Relaxed structures from a DFT study of CH3C(CH2)OH adsorbed on Ru(10-15)

They can include metastable forms and reference structures, such as a clean host or a free molecule. Learned potentials proposed many of the starting structures, and made any amorphous part.

A slab (C3H6ORu80), relaxed in rev-vdW-DF2 with the first 40 atoms held:
90
Lattice="12.5651 0 0 -1.1695 10.7792 0 0 0 25" pbc="T T F"
Ru 6.883 0.747 6
Ru 6.591 3.442 6
Ru 6.299 6.136 6
Ru 6.006 8.831 6
Ru 0.308 0.034 6.134
Ru 0.016 2.728 6.134
Ru -0.276 5.423 6.134
Ru -0.569 8.118 6.134
Ru 4.544 1.856 6.803
Ru 4.252 4.551 6.803
Ru 3.96 7.246 6.803
Ru 3.667 9.941 6.803
Ru 10.535 1.143 6.937
Ru 10.242 3.838 6.937
Ru 9.95 6.533 6.937
Ru 9.657 9.227 6.937
Ru 2.498 0.271 7.607
Ru 2.205 2.966 7.607
Ru 1.913 5.661 7.607
Ru 1.621 8.355 7.607
Ru 8.196 2.252 7.741
Ru 7.903 4.947 7.741
Ru 7.611 7.642 7.741
Ru 7.318 10.337 7.741
Ru 0.159 1.381 8.411
Ru -0.134 4.075 8.411
Ru -0.426 6.77 8.411
Ru -0.718 9.465 8.411
Ru 6.149 0.667 8.544
Ru 5.857 3.362 8.544
Ru 5.564 6.057 8.544
Ru 5.272 8.752 8.544
Ru 10.385 2.49 9.214
Ru 10.092 5.185 9.214
Ru 9.8 7.88 9.214
Ru 9.508 10.574 9.214
Ru 3.81 1.777 9.348
Ru 3.518 4.471 9.348
Ru 3.225 7.166 9.348
Ru 2.933 9.861 9.348
Ru 8.346 0.902 10.001
Ru 8.053 3.603 10.006
Ru 7.763 6.299 10.008
Ru 7.473 8.991 10.01
Ru 1.77 0.191 10.118
Ru 1.473 2.881 10.112
Ru 1.186 5.58 10.12
Ru 0.892 8.269 10.113
Ru 6.004 2.015 10.792
Ru 5.708 4.711 10.795
Ru 5.418 7.406 10.793
Ru 5.126 10.1 10.796
Ru 11.97 1.305 10.945
Ru 11.686 3.995 10.938
Ru 11.389 6.688 10.944
Ru 11.089 9.382 10.938
Ru 3.928 0.424 11.647
Ru 3.637 3.122 11.647
Ru 3.34 5.818 11.649
Ru 3.053 8.512 11.645
Ru 9.619 2.411 11.72
Ru 9.335 5.107 11.719
Ru 9.041 7.796 11.746
Ru 8.754 10.501 11.74
Ru 1.615 1.509 12.322
Ru 1.315 4.239 12.314
Ru 0.979 6.912 12.332
Ru 0.709 9.613 12.318
Ru 7.55 0.822 12.467
Ru 7.257 3.519 12.471
Ru 6.966 6.208 12.471
Ru 6.673 8.905 12.472
Ru 11.888 2.675 13.136
Ru 11.601 5.336 13.104
Ru 11.297 8.068 13.088
Ru 11.031 10.72 13.081
Ru 5.325 1.941 13.229
Ru 5.032 4.639 13.231
Ru 4.738 7.332 13.229
Ru 4.446 10.027 13.232
H 9.82 4.737 14.863
H 8.976 2.559 15.003
C 11.044 3.19 15.059
O 10.778 4.615 15.057
C -0.154 2.856 15.239
H 0.581 3.644 15.42
H 10.12 1.318 15.541
C 9.893 2.391 15.592
H 0.078 1.893 15.7
H 9.698 2.666 16.645

A slab (C3H6ORu80), relaxed in rev-vdW-DF2 with the first 40 atoms held:
90
Lattice="12.5651 0 0 -1.1695 10.7792 0 0 0 25" pbc="T T F"
Ru 6.883 0.747 6
Ru 6.591 3.442 6
Ru 6.299 6.136 6
Ru 6.006 8.831 6
Ru 0.308 0.034 6.134
Ru 0.016 2.728 6.134
Ru -0.276 5.423 6.134
Ru -0.569 8.118 6.134
Ru 4.544 1.856 6.803
Ru 4.252 4.551 6.803
Ru 3.96 7.246 6.803
Ru 3.667 9.941 6.803
Ru 10.535 1.143 6.937
Ru 10.242 3.838 6.937
Ru 9.95 6.533 6.937
Ru 9.657 9.227 6.937
Ru 2.498 0.271 7.607
Ru 2.205 2.966 7.607
Ru 1.913 5.661 7.607
Ru 1.621 8.355 7.607
Ru 8.196 2.252 7.741
Ru 7.903 4.947 7.741
Ru 7.611 7.642 7.741
Ru 7.318 10.337 7.741
Ru 0.159 1.381 8.411
Ru -0.134 4.075 8.411
Ru -0.426 6.77 8.411
Ru -0.718 9.465 8.411
Ru 6.149 0.667 8.544
Ru 5.857 3.362 8.544
Ru 5.564 6.057 8.544
Ru 5.272 8.752 8.544
Ru 10.385 2.49 9.214
Ru 10.092 5.185 9.214
Ru 9.8 7.88 9.214
Ru 9.508 10.574 9.214
Ru 3.81 1.777 9.348
Ru 3.518 4.471 9.348
Ru 3.225 7.166 9.348
Ru 2.933 9.861 9.348
Ru 8.349 0.904 10.008
Ru 8.061 3.605 10.021
Ru 7.761 6.295 10.01
Ru 7.473 8.989 10.007
Ru 1.767 0.189 10.111
Ru 1.47 2.886 10.109
Ru 1.179 5.582 10.108
Ru 0.893 8.276 10.113
Ru 5.992 2.004 10.794
Ru 5.711 4.717 10.798
Ru 5.419 7.401 10.794
Ru 5.119 10.1 10.787
Ru 11.972 1.297 10.933
Ru 11.675 3.994 10.933
Ru 11.386 6.69 10.932
Ru 11.094 9.385 10.934
Ru 3.616 3.123 11.607
Ru 3.334 5.826 11.643
Ru 3.921 0.437 11.651
Ru 9.632 2.406 11.736
Ru 9.342 5.111 11.739
Ru 9.044 7.795 11.742
Ru 3.054 8.511 11.658
Ru 8.754 10.491 11.745
Ru 1.586 1.536 12.317
Ru 1.283 4.228 12.321
Ru 0.99 6.924 12.325
Ru 0.701 9.618 12.326
Ru 7.573 0.782 12.449
Ru 7.284 3.509 12.477
Ru 6.966 6.22 12.467
Ru 6.677 8.903 12.466
Ru 11.884 2.651 13.079
Ru 11.595 5.348 13.078
Ru 11.301 8.044 13.079
Ru 11.014 10.741 13.082
Ru 4.959 4.684 13.247
Ru 4.736 7.341 13.226
Ru 4.455 10.018 13.222
Ru 5.336 1.929 13.296
H 8.4 2.611 14.669
O 7.623 3.214 14.71
C 5.268 3.295 15.011
C 6.444 2.454 15.066
H 5.502 4.413 15.135
H 4.412 3.013 15.633
H 7.444 0.702 15.839
C 6.7 1.451 16.154
H 5.774 0.917 16.403
H 7.07 1.957 17.065

A slab (C3H6ORu80), relaxed in rev-vdW-DF2 with the first 40 atoms held:
90
Lattice="12.5651 0 0 -1.1695 10.7792 0 0 0 25" pbc="T T F"
Ru 6.883 0.747 6
Ru 6.591 3.442 6
Ru 6.299 6.136 6
Ru 6.006 8.831 6
Ru 0.308 0.034 6.134
Ru 0.016 2.728 6.134
Ru -0.276 5.423 6.134
Ru -0.569 8.118 6.134
Ru 4.544 1.856 6.803
Ru 4.252 4.551 6.803
Ru 3.96 7.246 6.803
Ru 3.667 9.941 6.803
Ru 10.535 1.143 6.937
Ru 10.242 3.838 6.937
Ru 9.95 6.533 6.937
Ru 9.657 9.227 6.937
Ru 2.498 0.271 7.607
Ru 2.205 2.966 7.607
Ru 1.913 5.661 7.607
Ru 1.621 8.355 7.607
Ru 8.196 2.252 7.741
Ru 7.903 4.947 7.741
Ru 7.611 7.642 7.741
Ru 7.318 10.337 7.741
Ru 0.159 1.381 8.411
Ru -0.134 4.075 8.411
Ru -0.426 6.77 8.411
Ru -0.718 9.465 8.411
Ru 6.149 0.667 8.544
Ru 5.857 3.362 8.544
Ru 5.564 6.057 8.544
Ru 5.272 8.752 8.544
Ru 10.385 2.49 9.214
Ru 10.092 5.185 9.214
Ru 9.8 7.88 9.214
Ru 9.508 10.574 9.214
Ru 3.81 1.777 9.348
Ru 3.518 4.471 9.348
Ru 3.225 7.166 9.348
Ru 2.933 9.861 9.348
Ru 8.347 0.904 10.009
Ru 8.052 3.602 10.007
Ru 7.763 6.297 10.009
Ru 7.472 8.99 10.009
Ru 1.769 0.188 10.113
Ru 1.471 2.886 10.113
Ru 1.184 5.575 10.121
Ru 0.89 8.276 10.116
Ru 6.003 2.015 10.794
Ru 5.711 4.71 10.794
Ru 5.417 7.405 10.795
Ru 5.128 10.1 10.796
Ru 11.984 1.307 10.946
Ru 11.679 4 10.918
Ru 11.381 6.69 10.938
Ru 11.097 9.389 10.949
Ru 3.931 0.422 11.643
Ru 3.337 5.814 11.648
Ru 3.05 8.508 11.646
Ru 9.632 2.416 11.72
Ru 3.634 3.122 11.65
Ru 9.336 5.1 11.729
Ru 9.041 7.799 11.742
Ru 8.755 10.496 11.725
Ru 1.617 1.52 12.314
Ru 1.278 4.211 12.331
Ru 0.989 6.921 12.325
Ru 0.699 9.62 12.328
Ru 7.552 0.821 12.473
Ru 7.257 3.514 12.47
Ru 6.965 6.209 12.471
Ru 6.675 8.906 12.472
Ru 11.585 5.35 13.081
Ru 11.301 8.025 13.086
Ru 11.032 10.748 13.106
Ru 5.326 1.941 13.229
Ru 11.895 2.662 13.165
Ru 5.028 4.636 13.23
Ru 4.737 7.329 13.23
Ru 4.45 10.025 13.231
H 10.494 0.372 15.025
H 9.858 2.536 14.981
C 10.917 2.796 15.088
O 11.469 0.402 15.151
C 11.9 1.779 15.197
H 11.103 3.738 15.613
H 1.357 1.187 15.653
H 0.998 2.908 15.929
C 0.592 1.892 16.008
H 0.375 1.671 17.068

A slab (C3H6ORu80), relaxed in rev-vdW-DF2 with the first 40 atoms held:
90
Lattice="12.5651 0 0 -1.1695 10.7792 0 0 0 25" pbc="T T F"
Ru 6.883 0.747 6
Ru 6.591 3.442 6
Ru 6.299 6.136 6
Ru 6.006 8.831 6
Ru 0.308 0.034 6.134
Ru 0.016 2.728 6.134
Ru -0.276 5.423 6.134
Ru -0.569 8.118 6.134
Ru 4.544 1.856 6.803
Ru 4.252 4.551 6.803
Ru 3.96 7.246 6.803
Ru 3.667 9.941 6.803
Ru 10.535 1.143 6.937
Ru 10.242 3.838 6.937
Ru 9.95 6.533 6.937
Ru 9.657 9.227 6.937
Ru 2.498 0.271 7.607
Ru 2.205 2.966 7.607
Ru 1.913 5.661 7.607
Ru 1.621 8.355 7.607
Ru 8.196 2.252 7.741
Ru 7.903 4.947 7.741
Ru 7.611 7.642 7.741
Ru 7.318 10.337 7.741
Ru 0.159 1.381 8.411
Ru -0.134 4.075 8.411
Ru -0.426 6.77 8.411
Ru -0.718 9.465 8.411
Ru 6.149 0.667 8.544
Ru 5.857 3.362 8.544
Ru 5.564 6.057 8.544
Ru 5.272 8.752 8.544
Ru 10.385 2.49 9.214
Ru 10.092 5.185 9.214
Ru 9.8 7.88 9.214
Ru 9.508 10.574 9.214
Ru 3.81 1.777 9.348
Ru 3.518 4.471 9.348
Ru 3.225 7.166 9.348
Ru 2.933 9.861 9.348
Ru 8.342 0.906 10.009
Ru 8.056 3.602 10.017
Ru 7.764 6.297 10.009
Ru 7.47 8.991 10.012
Ru 1.761 0.19 10.109
Ru 1.474 2.889 10.11
Ru 1.184 5.581 10.114
Ru 0.889 8.274 10.111
Ru 5.997 2.02 10.772
Ru 5.71 4.708 10.79
Ru 5.415 7.405 10.794
Ru 5.12 10.102 10.791
Ru 11.967 1.298 10.934
Ru 11.676 3.993 10.935
Ru 11.384 6.689 10.934
Ru 11.09 9.382 10.935
Ru 3.912 0.418 11.61
Ru 3.646 3.107 11.649
Ru 3.054 8.51 11.648
Ru 9.621 2.404 11.746
Ru 9.335 5.102 11.744
Ru 3.342 5.816 11.661
Ru 9.045 7.798 11.742
Ru 8.745 10.494 11.745
Ru 1.583 1.533 12.315
Ru 1.282 4.227 12.326
Ru 0.997 6.923 12.324
Ru 0.697 9.614 12.321
Ru 7.564 0.827 12.455
Ru 7.264 3.524 12.473
Ru 6.966 6.216 12.467
Ru 6.664 8.916 12.471
Ru 11.889 2.651 13.081
Ru 11.597 5.347 13.079
Ru 11.303 8.043 13.079
Ru 11.013 10.739 13.08
Ru 5.034 4.649 13.225
Ru 4.741 7.33 13.229
Ru 5.282 1.941 13.293
Ru 4.433 10.001 13.264
C 5.208 0.606 15.057
H 7.587 1.6 15.151
H 4.165 0.39 15.321
H 4.74 10.554 15.337
C 5.691 1.935 15.42
O 7.02 2.129 15.754
H 3.763 2.774 15.916
H 5.143 3.91 16.07
C 4.816 2.867 16.212
H 4.902 2.638 17.29

A slab (C3H6ORu80), relaxed in rev-vdW-DF2 with the first 40 atoms held:
90
Lattice="12.5651 0 0 -1.1695 10.7792 0 0 0 25" pbc="T T F"
Ru 6.883 0.747 6
Ru 6.591 3.442 6
Ru 6.299 6.136 6
Ru 6.006 8.831 6
Ru 0.308 0.034 6.134
Ru 0.016 2.728 6.134
Ru -0.276 5.423 6.134
Ru -0.569 8.118 6.134
Ru 4.544 1.856 6.803
Ru 4.252 4.551 6.803
Ru 3.96 7.246 6.803
Ru 3.667 9.941 6.803
Ru 10.535 1.143 6.937
Ru 10.242 3.838 6.937
Ru 9.95 6.533 6.937
Ru 9.657 9.227 6.937
Ru 2.498 0.271 7.607
Ru 2.205 2.966 7.607
Ru 1.913 5.661 7.607
Ru 1.621 8.355 7.607
Ru 8.196 2.252 7.741
Ru 7.903 4.947 7.741
Ru 7.611 7.642 7.741
Ru 7.318 10.337 7.741
Ru 0.159 1.381 8.411
Ru -0.134 4.075 8.411
Ru -0.426 6.77 8.411
Ru -0.718 9.465 8.411
Ru 6.149 0.667 8.544
Ru 5.857 3.362 8.544
Ru 5.564 6.057 8.544
Ru 5.272 8.752 8.544
Ru 10.385 2.49 9.214
Ru 10.092 5.185 9.214
Ru 9.8 7.88 9.214
Ru 9.508 10.574 9.214
Ru 3.81 1.777 9.348
Ru 3.518 4.471 9.348
Ru 3.225 7.166 9.348
Ru 2.933 9.861 9.348
Ru 8.347 0.904 10.007
Ru 8.053 3.604 10.005
Ru 7.765 6.296 10.008
Ru 7.471 8.991 10.009
Ru 1.768 0.193 10.119
Ru 1.471 2.884 10.114
Ru 1.183 5.582 10.114
Ru 0.889 8.273 10.113
Ru 6.003 2.015 10.794
Ru 5.71 4.71 10.794
Ru 5.417 7.406 10.794
Ru 5.126 10.101 10.795
Ru 11.973 1.301 10.928
Ru 11.689 3.98 10.94
Ru 11.386 6.695 10.942
Ru 11.088 9.38 10.938
Ru 3.921 0.426 11.649
Ru 3.635 3.12 11.648
Ru 3.344 5.82 11.647
Ru 3.048 8.51 11.644
Ru 9.622 2.403 11.724
Ru 9.341 5.099 11.729
Ru 9.04 7.795 11.744
Ru 8.752 10.496 11.733
Ru 1.589 1.53 12.322
Ru 1.325 4.252 12.308
Ru 0.995 6.923 12.322
Ru 0.697 9.616 12.323
Ru 7.548 0.822 12.469
Ru 7.258 3.515 12.47
Ru 6.966 6.211 12.47
Ru 6.671 8.905 12.471
Ru 11.597 5.338 13.097
Ru 11.3 8.059 13.088
Ru 11.002 10.73 13.079
Ru 5.323 1.942 13.23
Ru 11.9 2.66 13.154
Ru 5.03 4.637 13.229
Ru 4.738 7.332 13.232
Ru 4.441 10.026 13.23
C 11.093 2.549 15.139
H 10.086 2.976 15.156
C -0.343 3.403 15.192
O 11.896 4.816 15.247
H 0.152 5.31 15.444
H 1.794 3.632 15.455
H 11.181 1.55 15.575
H 1.167 2.014 15.809
C 0.943 3.086 15.896
H 0.868 3.344 16.969
